Relaxed point defects in Y2Ge2O7 (P43212)

Each is one defect in a periodic cell, named by the atoms that it adds and removes. Nearby atoms may have rearranged, and its site needn't be the most stable one. Unless it was free, the lattice is the bulk crystal's, which may come from another functional.

Ge in place of one O atom (Ge17O55Y16, charge -4), loosely relaxed in r2SCAN:
88
Lattice="6.8142 6.8142 0 -6.8142 6.8142 0 0 0 12.4101" pbc="T T T"
Ge -4.494 8.76 0.015
O -1.617 7.99 0.398
O 4.424 8.076 0.461
O -1.111 3.873 0.844
O -1.231 10.807 0.942
Ge -2.423 2.772 1.362
O -3.694 3.979 1.422
Y -2.39 6.161 1.389
Ge -2.582 9.559 1.361
Y 4.414 6.05 1.536
Ge 0.934 7.56 1.609
O -0.186 13.233 1.59
Y 1.032 4.26 1.725
Ge -5.695 7.645 1.677
Y 0.906 11.207 1.703
O -0.188 6.223 1.854
O 3.193 4.292 2.16
O 2.342 6.701 2.298
O -4.52 6.369 2.375
O 0.812 9.086 2.493
O 0.758 2.209 2.776
O -2.18 8.738 3.005
O 4.609 8.843 2.981
O -2.155 5.75 3.626
O 4.732 6.01 3.811
O 0.512 4.527 4.056
O 0.423 11.36 4.054
Y 2.59 5.75 4.443
Y -4.236 5.792 4.543
Ge -0.66 5.787 4.54
Ge -2.711 9.138 4.649
Ge 4.075 9.137 4.644
O 2.866 10.414 4.636
O 0.545 7.054 4.655
Y 0.862 9.225 4.731
O 2.921 3.598 4.849
O -6.203 7.036 4.811
Ge -0.643 12.624 4.789
Y 0.898 2.418 4.889
O -3.782 7.865 5.312
O 2.961 7.889 5.293
O -1.265 2.43 5.579
O -1.22 9.227 5.582
O -1.366 5.475 6.156
O -1.27 12.232 6.386
O -4.389 5.521 6.789
O 2.4 5.529 6.799
O 1.086 9.742 7.049
O 1.058 2.983 7.14
Y 2.388 7.637 7.563
Y -4.44 7.657 7.597
O 0.191 0.542 7.667
O 0.223 7.298 7.71
O 3.601 9.648 7.712
O -3.212 9.662 7.704
Ge 2.333 10.852 7.708
Ge 2.344 4.065 7.778
Ge -1.049 6.095 7.806
Y -1.038 9.308 7.831
Y -1.039 2.48 7.865
Ge 5.834 6.108 8.098
O -2.306 7.247 8.329
O 4.441 7.233 8.348
O -1.084 4.588 8.694
O -0.983 11.279 8.727
O 2.002 11.441 9.349
O 1.939 4.566 9.445
O -4.685 7.64 9.69
O 2.157 7.708 9.802
O -0.556 2.259 10.07
O -0.363 9.088 10.135
O 6.142 6.45 10.156
O -0.534 6.503 10.505
O -2.772 10.009 10.646
Y 4.211 7.719 10.69
Y -2.519 7.779 10.68
Ge 0.663 7.757 10.745
Ge 0.625 0.9 10.775
O -2.945 3.117 10.931
Y -0.815 4.34 10.946
Ge -4.11 4.423 10.989
Y -0.911 11.166 10.983
Ge 2.634 4.259 11.133
O -2.913 5.657 11.496
O 3.842 5.604 11.603
O 1.19 11.268 11.885
O 1.157 4.93 11.964
O 1.368 8.055 12.356

Ge in place of one O atom (Ge17O55Y16, charge +3, atomic moments summing to 0.8 μB), loosely relaxed in r2SCAN:
88
Lattice="6.8142 6.8142 0 -6.8142 6.8142 0 0 0 12.4101" pbc="T T T"
O -5.628 7.971 0.037
O -2.423 8.055 0.534
O 4.464 8.054 0.6
O -1.092 3.832 0.88
O -1.105 10.66 0.903
Y 4.311 5.926 1.381
Y -2.386 5.962 1.376
O 3.153 3.908 1.466
O -0.217 6.274 1.493
Ge -2.388 9.525 1.484
Ge -2.302 2.711 1.57
O -3.584 3.905 1.611
Ge 1.049 7.472 1.579
Y 1.073 10.955 1.598
Y 0.992 4.263 1.678
Ge -5.804 7.462 1.73
O -0.296 13.092 2.018
O 2.288 6.344 2.204
O -4.495 6.35 2.186
O 1.002 8.937 2.528
O 1.005 2.165 2.583
O -2.063 8.872 3.102
O -1.954 2.077 3.199
O 4.528 5.632 3.553
O -2.11 5.836 3.598
O 0.622 11.273 3.805
O 0.433 4.512 4.011
Ge -0.628 12.505 4.043
Y -4.14 5.772 4.395
Y 2.534 5.805 4.526
Ge -0.675 5.794 4.592
O -6.263 7.003 4.58
O 0.538 7.043 4.646
O 2.852 3.61 4.736
Ge -2.719 9.184 4.726
Y 0.875 2.478 4.786
Y 0.861 9.216 4.762
Ge 4.133 9.163 4.81
O 2.963 10.469 4.848
O -3.816 7.875 5.324
O 2.983 7.898 5.323
O -1.231 9.235 5.646
O -1.19 2.298 5.759
O -0.976 12.26 5.872
O -1.402 5.469 6.209
Ge -6.583 6.597 6.464
O -4.824 5.673 6.653
O 2.425 5.587 6.755
O 1.051 9.798 7.069
O 1.095 2.92 7.201
Y 2.447 7.676 7.609
Y -4.22 7.835 7.618
O 3.592 9.838 7.636
Ge 2.262 10.959 7.61
Ge 2.362 4.125 7.706
O 0.261 7.382 7.747
O -3.166 9.744 7.682
Ge -0.991 6.178 7.807
Y -1.098 2.751 7.937
Y -0.995 9.402 7.866
O -2.271 7.292 8.403
O 4.603 7.469 8.567
Ge 5.929 6.259 8.69
O -0.974 4.736 8.794
O -1.314 11.394 8.884
O -4.786 4.909 9.203
O 2.062 4.807 9.316
O -4.711 7.823 9.792
O 2.131 7.835 9.808
O -0.472 2.32 10.204
O -0.462 9.108 10.193
O 6.327 6.536 10.515
Y -2.555 7.807 10.736
Ge 0.67 1.096 10.78
O -2.925 3.257 10.757
Ge -4.132 4.525 10.832
Ge 0.671 7.848 10.774
Y 4.084 7.92 10.827
Ge 2.706 4.45 10.936
O -0.547 6.602 10.856
O -2.947 9.955 10.929
Y -0.864 4.437 11.028
Y -0.935 11.075 11.072
O -3.013 5.74 11.509
O 3.856 5.72 11.506
O 1.211 11.233 11.784
O 1.224 4.359 11.859
O 1.45 8.143 12.366

Ge in place of one O atom (Ge17O55Y16, charge +1, atomic moments summing to 0.7 μB), loosely relaxed in r2SCAN:
88
Lattice="6.8142 6.8142 0 -6.8142 6.8142 0 0 0 12.4101" pbc="T T T"
O -5.51 8.048 0.006
O 1.372 8.151 0.008
O -2.428 8.022 0.539
O 4.437 8.046 0.562
O -1.1 3.834 0.868
O -1.109 10.601 0.922
Y -2.41 5.939 1.382
Y 4.345 5.925 1.373
Ge -2.338 2.708 1.509
O 3.152 3.902 1.471
Ge -2.408 9.496 1.483
O -3.608 3.91 1.561
O -0.236 6.277 1.567
Ge 1.03 7.481 1.635
Y 1.039 10.998 1.632
O -0.264 13.051 1.638
Y 0.989 4.267 1.673
Ge -5.816 7.463 1.681
O 2.292 6.347 2.205
O -4.504 6.359 2.185
O 0.98 2.182 2.527
O 1.02 8.953 2.57
O -2.035 2.044 3.134
O -2.072 8.855 3.104
O 4.556 5.657 3.545
O -2.157 5.819 3.604
O 0.517 11.264 3.842
O 0.435 4.52 4.004
Ge -0.676 12.506 4.238
O -6.328 7.04 4.308
Y -4.229 5.836 4.437
Y 2.527 5.83 4.518
Ge -0.695 5.798 4.565
O 0.525 7.052 4.624
O 2.852 3.635 4.689
Ge -2.707 9.223 4.723
Ge 4.104 9.219 4.748
Y 0.859 2.434 4.777
Y 0.885 9.233 4.813
O 2.909 10.5 4.768
O -3.808 7.922 5.299
O 3.003 7.926 5.311
O -1.219 9.314 5.646
O -1.227 2.55 5.669
O -1.043 12.441 6
O -1.444 5.569 6.179
O -5.018 5.861 6.622
Ge -6.636 6.834 6.602
O 2.489 5.607 6.739
O 1.16 9.833 7.073
O 1.151 2.988 7.176
Y -4.205 7.858 7.588
Ge 2.503 11.002 7.557
Ge 2.43 4.146 7.69
Y 2.481 7.674 7.658
O -3.1 9.759 7.651
Ge -1.002 6.168 7.805
O 0.27 7.365 7.758
O 3.634 9.582 7.814
Y -1.053 2.646 7.898
Y -0.898 9.433 7.887
O -2.258 7.296 8.421
O 4.625 7.331 8.616
O -0.967 4.689 8.749
Ge 6.028 6.162 8.723
O -1.344 11.328 8.984
O 1.961 11.562 9.237
O 2.105 4.795 9.312
O -4.701 7.8 9.763
O 2.128 7.76 9.872
O -0.448 2.284 10.2
O -0.469 9.067 10.223
O 6.351 6.501 10.603
Y -2.571 7.783 10.728
Ge 0.697 1.057 10.785
O -2.908 3.215 10.849
Ge -4.144 4.466 10.838
Ge 0.66 7.811 10.815
Y 4.141 7.872 10.773
Ge 2.715 4.441 10.943
O -0.564 6.563 10.874
Y -0.882 4.399 10.996
O -2.966 9.924 10.979
Y -0.913 11.051 11.118
O -3.028 5.714 11.493
O 3.864 5.698 11.526
O 1.217 4.39 11.849
O 1.221 11.173 11.827

Ge in place of one O atom (Ge17O55Y16, charge +5, atomic moments summing to 0.8 μB), loosely relaxed in r2SCAN:
88
Lattice="6.8142 6.8142 0 -6.8142 6.8142 0 0 0 12.4101" pbc="T T T"
O 1.398 8.214 -0.001
O 4.366 8.057 0.542
O -2.787 8.159 0.551
O -1.098 3.874 0.876
O -1.105 10.621 0.915
O 3.082 3.67 1.332
Y -2.481 5.929 1.434
Y 4.384 6.014 1.375
Ge -2.334 2.712 1.487
O -3.595 3.923 1.548
O -0.299 6.392 1.506
O -0.247 13.051 1.501
Ge 1.043 7.529 1.606
Ge -2.242 9.512 1.646
Y 1.063 11.027 1.676
Y 0.841 4.414 1.79
O 2.255 6.303 2.164
O 1.049 2.195 2.293
O -4.536 6.287 2.344
Ge -6.002 7.287 2.366
O 0.976 8.975 2.577
O -1.948 2.02 3.089
O -2.016 8.748 3.18
O 4.632 5.717 3.593
O -2.129 5.812 3.632
O 0.421 4.517 3.992
O 0.505 11.342 4.014
O -6.404 7.135 4.176
Y 2.555 5.832 4.529
Ge -0.698 12.536 4.51
O 2.873 3.615 4.596
Y -4.128 5.708 4.572
Ge -0.685 5.804 4.611
O 0.544 7.036 4.66
Ge 4.135 9.118 4.702
O 2.931 10.385 4.667
Y 0.86 2.502 4.8
Ge -2.745 9.164 4.781
Y 0.871 9.219 4.807
O -3.898 7.904 5.347
O 3.004 7.879 5.312
O -1.2 2.338 5.654
O -1.261 9.296 5.68
O -1.389 5.416 6.205
O 5.66 5.658 6.204
O 2.482 5.55 6.726
O -4.475 5.61 6.751
O 1.094 2.911 7.062
O 1.068 9.813 7.097
Ge 2.353 4.066 7.626
Y -4.31 7.67 7.608
Y 2.408 7.681 7.6
O 3.575 9.742 7.738
Ge 2.307 10.946 7.705
Y -1.103 2.688 7.833
Ge -1.006 6.127 7.797
O 0.225 7.356 7.751
O -3.196 9.684 7.811
Ge 5.726 6.115 7.898
Y -0.98 9.368 7.878
O 0.324 0.409 8.23
O -2.295 7.232 8.414
O 4.531 7.316 8.394
O -1.001 4.684 8.778
O -1.093 11.445 8.814
O 1.94 4.799 9.224
O -4.788 4.868 9.316
O 2.164 7.791 9.831
Ge 0.476 0.813 10.041
O -0.521 2.28 10.06
O -4.616 7.862 10.118
O -0.509 9.069 10.242
Y -2.396 7.653 10.616
Y 4.217 7.877 10.729
Ge 2.699 4.572 10.76
Ge 0.718 7.858 10.801
O -2.89 3.219 10.859
Ge -4.1 4.48 10.919
O -0.418 6.515 10.898
O 6.239 6.568 10.905
Y -0.884 4.332 10.975
Y -0.801 11.198 11.032
O -3.142 9.895 11.075
O -2.938 5.715 11.532
O 3.81 5.708 11.491
O 1.347 4.026 11.854
O 1.244 11.181 11.862
Ge -4.368 9.258 12.407

Ge in place of one O atom (Ge17O55Y16, charge -1, atomic moments summing to 0.6 μB), loosely relaxed in r2SCAN:
88
Lattice="6.8142 6.8142 0 -6.8142 6.8142 0 0 0 12.4101" pbc="T T T"
Ge -4.927 8.691 0
O 4.466 8.043 0.473
O -2.133 8.071 0.512
O -1.073 3.848 0.878
O -1.078 10.706 0.878
Ge -2.356 2.713 1.406
Y -2.411 5.984 1.442
Y 4.43 5.997 1.45
O -3.618 3.927 1.452
Ge -2.313 9.549 1.461
O 3.252 3.976 1.64
O -0.22 6.245 1.647
Ge 1.023 7.48 1.629
Y 1.018 4.235 1.732
Ge -5.752 7.458 1.744
Y 1.01 11.078 1.738
O -0.23 13.059 1.797
O 2.318 6.399 2.235
O -4.496 6.273 2.388
O 0.949 8.969 2.558
O 0.827 2.15 2.721
O 4.622 8.756 3.013
O -2.099 8.787 3.071
O -2.152 5.767 3.658
O 4.634 5.835 3.686
O 0.477 4.505 4.028
O 0.413 11.281 4.03
Y 2.555 5.795 4.529
Y -4.245 5.775 4.582
Ge -0.671 5.756 4.587
O 0.528 7.031 4.646
O 2.862 10.413 4.63
Ge -0.685 12.576 4.596
O 2.89 3.614 4.695
O -6.261 6.995 4.73
Ge 4.067 9.143 4.655
Ge -2.717 9.164 4.702
Y 0.864 2.385 4.843
Y 0.854 9.202 4.793
O -3.816 7.889 5.307
O 2.962 7.899 5.326
O -1.27 2.437 5.582
O -1.24 9.219 5.642
O -1.36 5.446 6.205
O -1.383 12.24 6.205
O -4.375 5.542 6.825
O 2.407 5.573 6.761
O 1.077 2.997 7.101
O 1.087 9.773 7.082
Y -4.427 7.676 7.566
Y 2.391 7.666 7.615
O 0.184 0.553 7.677
Ge 2.353 4.097 7.702
O -3.198 9.702 7.712
Y -1.036 2.57 7.825
Ge -1.054 6.141 7.822
Ge 5.766 6.129 7.812
O 0.219 7.342 7.76
O 3.602 9.674 7.777
Ge 2.331 10.878 7.751
Y -1.017 9.37 7.875
O 4.47 7.227 8.376
O -2.306 7.291 8.377
O -0.976 11.448 8.722
O -1.045 4.661 8.751
O 1.982 4.723 9.331
O 1.944 11.434 9.393
O -4.662 7.643 9.687
O 2.158 7.765 9.849
O -0.537 2.318 10.019
O -0.411 9.132 10.17
O 6.249 6.584 10.613
Ge 0.646 1.063 10.665
Y -2.574 7.83 10.673
Y 4.267 7.823 10.668
O -0.563 6.592 10.757
Ge 0.669 7.837 10.777
O -2.837 10.065 10.766
Ge 2.739 4.501 10.942
O -2.886 3.195 10.958
Y -0.831 4.402 10.967
Ge -4.1 4.457 11.001
Y -0.816 11.243 10.959
O -2.964 5.739 11.53
O 3.891 5.736 11.531
O 1.259 4.666 11.891
O 1.231 11.278 11.934
O 1.331 8.14 12.408

Ge in place of one O atom (Ge17O55Y16, charge -3, atomic moments summing to 0.8 μB), loosely relaxed in r2SCAN:
88
Lattice="6.8142 6.8142 0 -6.8142 6.8142 0 0 0 12.4101" pbc="T T T"
Ge -4.732 8.688 0.007
O -1.766 8.04 0.443
O 4.411 8.072 0.481
O -1.113 3.854 0.841
O -1.225 10.775 0.89
Ge -2.41 2.756 1.395
Y -2.406 6.116 1.416
Ge -2.554 9.534 1.358
O -3.679 3.96 1.46
Y 4.415 6.016 1.485
Ge 0.963 7.521 1.615
O -0.21 13.13 1.635
Y 1.014 4.168 1.686
O -0.185 6.191 1.7
Ge -5.718 7.53 1.712
Y 0.923 11.123 1.706
O 3.204 4.196 2.04
O 2.355 6.64 2.288
O -4.535 6.292 2.412
O 0.825 9.026 2.529
O 0.801 2.128 2.785
O -2.205 8.724 3.009
O 4.648 8.848 3.016
O -2.146 5.754 3.635
O 4.698 5.99 3.743
O 0.493 4.49 4.027
O 0.401 11.303 4.034
Y 2.573 5.754 4.434
Ge -0.66 5.748 4.557
Y -4.232 5.765 4.556
O 0.535 7.023 4.631
Ge -2.715 9.129 4.659
Ge 4.071 9.12 4.668
O 2.863 10.396 4.677
Ge -0.66 12.594 4.681
O 2.917 3.598 4.838
O -6.222 6.992 4.815
Y 0.849 9.193 4.759
Y 0.883 2.389 4.874
O -3.802 7.859 5.307
O 2.954 7.872 5.309
O -1.268 2.398 5.607
O -1.231 9.195 5.61
O -1.355 5.444 6.181
O -1.351 12.197 6.273
O 2.393 5.557 6.747
O -4.384 5.523 6.806
O 1.068 2.974 7.127
O 1.083 9.755 7.078
Y 2.389 7.636 7.596
Y -4.42 7.66 7.564
O 0.185 0.534 7.692
Ge 2.354 4.083 7.697
O 0.218 7.321 7.736
O 3.604 9.647 7.728
O -3.189 9.698 7.683
Ge 2.338 10.858 7.731
Ge -1.056 6.121 7.815
Y -1.031 2.529 7.868
Ge 5.786 6.104 7.882
Y -1.027 9.35 7.872
O 4.463 7.202 8.387
O -2.306 7.272 8.358
O -1.059 4.631 8.73
O -0.946 11.406 8.752
O 1.951 4.663 9.342
O 2.011 11.461 9.367
O -4.67 7.704 9.651
O 2.162 7.734 9.835
O -0.52 2.302 10.055
O -0.382 9.134 10.141
O 6.251 6.562 10.547
O -0.551 6.565 10.648
Ge 0.692 1.041 10.731
Y -2.574 7.81 10.727
Y 4.27 7.78 10.693
O -2.831 10.062 10.667
Ge 0.663 7.819 10.764
O -2.903 3.147 10.906
Ge -4.09 4.428 10.995
Y -0.825 4.392 10.974
Ge 2.701 4.444 10.971
Y -0.864 11.23 11.005
O -2.903 5.671 11.509
O 3.886 5.69 11.544
O 1.248 4.841 11.908
O 1.223 11.238 11.903
O 1.328 8.127 12.386

Ge in place of one O atom (Ge17O55Y16, charge -5, atomic moments summing to 0.8 μB), loosely relaxed in r2SCAN:
88
Lattice="6.8142 6.8142 0 -6.8142 6.8142 0 0 0 12.4101" pbc="T T T"
Ge -4.592 8.834 0.001
O -1.692 7.985 0.424
O 4.445 8.072 0.459
O -1.139 3.897 0.864
O -1.248 10.789 0.923
Ge -2.617 9.57 1.343
Ge -2.428 2.762 1.364
O -3.719 3.941 1.426
Y -2.395 6.133 1.416
Y 4.407 6.033 1.512
Ge 0.923 7.551 1.621
Y 1.02 4.238 1.691
Ge -5.687 7.563 1.664
Y 0.888 11.167 1.716
O -0.211 13.168 1.67
O -0.207 6.234 1.902
O 3.182 4.313 2.188
O 2.355 6.733 2.295
O -4.517 6.286 2.41
O 0.786 9.067 2.523
O 0.793 2.155 2.764
O -2.237 8.724 2.99
O 4.616 8.847 2.988
O -2.165 5.729 3.657
O 4.719 6.017 3.813
O 0.503 4.504 4.055
O 0.408 11.332 4.075
Y 2.583 5.734 4.409
Ge -0.659 5.766 4.55
Y -4.247 5.773 4.562
Ge -2.72 9.126 4.648
Ge 4.069 9.125 4.647
O 0.54 7.038 4.667
O 2.86 10.401 4.653
O -6.205 7.019 4.798
Y 0.858 9.206 4.754
Ge -0.651 12.618 4.773
Y 0.892 2.399 4.869
O 2.912 3.585 4.852
O -3.789 7.852 5.316
O 2.953 7.882 5.293
O -1.269 2.424 5.578
O -1.229 9.207 5.583
O -1.349 5.464 6.181
O -1.269 12.244 6.378
O -4.394 5.522 6.817
O 2.408 5.543 6.753
O 1.053 3.004 7.128
O 1.086 9.736 7.062
O 0.201 0.573 7.627
Y 2.395 7.625 7.573
Y -4.435 7.68 7.598
O -3.216 9.68 7.648
O 0.227 7.298 7.716
O 3.597 9.648 7.712
Ge 2.325 10.849 7.731
Ge 2.347 4.09 7.755
Ge -1.051 6.104 7.832
Y -1.036 2.5 7.867
Y -1.047 9.314 7.864
Ge 5.861 6.13 8.08
O 4.456 7.243 8.327
O -2.31 7.266 8.33
O -1.1 4.597 8.717
O -0.918 11.294 8.689
O 1.968 4.64 9.405
O 2.016 11.432 9.375
O -4.699 7.638 9.688
O 2.185 7.68 9.818
O -0.541 2.275 10.057
O 6.182 6.466 10.091
O -0.283 9.102 10.123
O -0.565 6.535 10.481
O -2.67 10.011 10.489
Ge 0.679 7.74 10.746
Y 4.251 7.726 10.673
Y -2.546 7.82 10.703
Ge 0.627 0.909 10.791
Y -0.894 11.178 10.949
O -2.936 3.112 10.95
Ge -4.099 4.416 11.02
Y -0.783 4.372 10.973
Ge 2.679 4.271 11.125
O -2.917 5.664 11.521
O 3.939 5.643 11.576
O 1.194 11.277 11.904
O 1.125 5.041 11.978
O 1.323 8.087 12.374

Ge in place of one Y atom (Ge17O56Y15, charge +1), loosely relaxed in r2SCAN:
88
Lattice="6.8142 6.8142 0 -6.8142 6.8142 0 0 0 12.4101" pbc="T T T"
O 1.166 1.562 0.188
O -2.411 8.106 0.54
O 4.352 8.063 0.485
O -1.114 3.852 0.867
O -1.122 10.724 0.906
Ge -2.415 2.742 1.402
Y -2.391 6.002 1.418
Y 4.415 6.011 1.407
O -3.648 3.988 1.53
Ge -2.362 9.567 1.512
O 3.175 3.953 1.634
Y 0.991 4.26 1.617
O -0.195 6.275 1.577
Ge 1.043 7.522 1.62
Y 0.99 11.139 1.691
Ge -5.803 7.593 1.795
O -0.221 13.168 1.773
O 2.312 6.399 2.23
O -4.461 6.519 2.279
O 0.936 9.019 2.549
O 0.825 2.26 2.803
O 4.663 8.762 2.982
O -2.073 8.821 3.114
O -2.08 5.677 3.616
O 4.713 5.851 3.671
O 0.478 4.385 4.132
O 0.564 11.542 4.051
Y 2.602 5.746 4.482
Y -4.139 5.788 4.55
Ge -0.664 5.717 4.643
O 0.547 6.991 4.624
Ge 4.116 9.13 4.622
Ge -0.58 12.824 4.571
Ge 0.714 2.552 4.715
O 2.612 3.285 4.661
O -6.137 7.364 4.744
O 2.902 10.391 4.669
Ge -2.742 9.058 4.757
Y 0.833 9.263 4.773
O 3.048 7.852 5.285
O -1.095 2.461 5.44
O -3.42 7.631 5.514
O -1.251 9.462 5.614
O -1.38 5.387 6.232
O 5.523 5.655 6.16
O -4.472 5.502 6.745
O 2.454 5.51 6.675
O 1.042 2.92 6.753
O 1.105 9.701 7.09
Ge 2.314 4.003 7.546
Y -4.411 7.566 7.634
Y 2.4 7.622 7.58
O 3.659 9.651 7.645
O 0.195 7.312 7.723
O -3.249 9.609 7.67
Ge 2.362 10.839 7.68
Y -0.983 2.536 7.83
Ge -1.06 6.098 7.845
Ge 5.796 6.153 7.837
O 0.236 0.559 7.877
Y -1.025 9.341 7.869
O 4.502 7.251 8.408
O -2.323 7.206 8.466
O -0.986 4.598 8.747
O -0.991 11.454 8.721
O 1.941 4.595 9.198
O 2.072 11.538 9.297
O 2.153 7.751 9.81
O -4.67 7.777 9.978
O -0.449 2.3 10.176
O -0.422 9.124 10.17
Y -2.539 7.817 10.73
Y 4.248 7.815 10.688
Ge 2.701 4.433 10.826
O -0.525 6.582 10.816
Ge 0.688 7.847 10.771
O -2.875 10.005 10.811
Ge 0.661 1.087 10.908
O -2.901 3.184 10.908
Ge -4.101 4.462 10.946
Y -0.867 4.398 10.972
O 6.283 6.609 10.98
Y -0.867 11.227 10.968
O -2.973 5.725 11.542
O 3.809 5.703 11.453
O 1.252 4.394 11.82
O 1.225 11.245 11.878
O 1.352 8.175 12.399

Ge in place of one Y atom (Ge17O56Y15, charge -1), loosely relaxed in r2SCAN:
88
Lattice="6.8142 6.8142 0 -6.8142 6.8142 0 0 0 12.4101" pbc="T T T"
O 1.331 1.379 0.01
O -2.416 8.064 0.502
O 4.406 8.062 0.511
O -1.104 3.864 0.87
O -1.094 10.653 0.886
Ge -2.383 2.74 1.432
Y -2.408 5.99 1.414
Y 4.403 5.976 1.425
O 3.18 3.917 1.509
O -3.639 3.965 1.472
O -0.223 6.29 1.536
Ge -2.36 9.526 1.472
O -0.224 13.076 1.536
Ge -5.809 7.503 1.632
Ge 1.045 7.495 1.607
Y 0.991 4.252 1.703
Y 1 11.081 1.688
O -4.505 6.421 2.217
O 2.304 6.37 2.202
O 0.996 8.979 2.539
O 0.81 2.163 2.576
O 4.653 8.836 3.041
O -2.051 8.784 3.064
O -2.146 5.752 3.619
O 4.659 5.912 3.637
O 0.468 4.505 3.944
O 0.421 11.318 3.963
Y -4.22 5.846 4.536
Y 2.555 5.768 4.529
Ge 0.702 2.315 4.649
O 3.061 3.687 4.63
Ge -0.668 5.735 4.569
O -6.251 7.045 4.564
O 0.512 7.033 4.627
Ge -0.674 12.607 4.565
Ge -2.67 9.165 4.716
Ge 4.068 9.173 4.685
O 2.875 10.461 4.667
Y 0.87 9.218 4.773
O 2.948 7.916 5.306
O -3.549 7.786 5.398
O -1.229 2.376 5.568
O -1.17 9.303 5.636
O -1.323 5.404 6.202
O 5.481 5.491 6.194
O 2.434 5.595 6.748
O -4.433 5.594 6.759
O 1.123 9.776 7.089
O 1.112 3.011 7.349
Y -4.431 7.774 7.545
Y 2.409 7.68 7.609
Ge 2.399 4.145 7.733
O 3.651 9.714 7.7
O -3.139 9.752 7.745
Ge 2.375 10.918 7.676
O 0.22 0.552 7.79
Y -0.968 2.581 7.825
Ge -1.059 6.139 7.811
Ge 5.785 6.147 7.823
O 0.221 7.34 7.78
Y -0.983 9.383 7.855
O -2.322 7.276 8.388
O 4.502 7.255 8.411
O -1.024 4.672 8.772
O -0.96 11.476 8.754
O 2.167 4.918 9.33
O 2.046 11.542 9.316
O -4.642 7.81 9.839
O 2.174 7.865 9.838
O -0.444 2.325 10.185
O -0.439 9.142 10.181
Y -2.552 7.832 10.687
Y 4.276 7.83 10.698
Ge 0.691 1.064 10.772
O -0.522 6.608 10.805
O 6.3 6.605 10.813
Ge 0.687 7.875 10.765
O -2.869 3.195 10.915
Ge -4.088 4.454 10.939
O -2.875 10.019 10.889
Y -0.853 4.424 10.983
Ge 2.743 4.483 10.955
Y -0.845 11.239 10.982
O -2.971 5.736 11.509
O 3.872 5.74 11.551
O 1.244 4.406 11.86
O 1.238 11.214 11.866
O 1.365 8.166 12.392
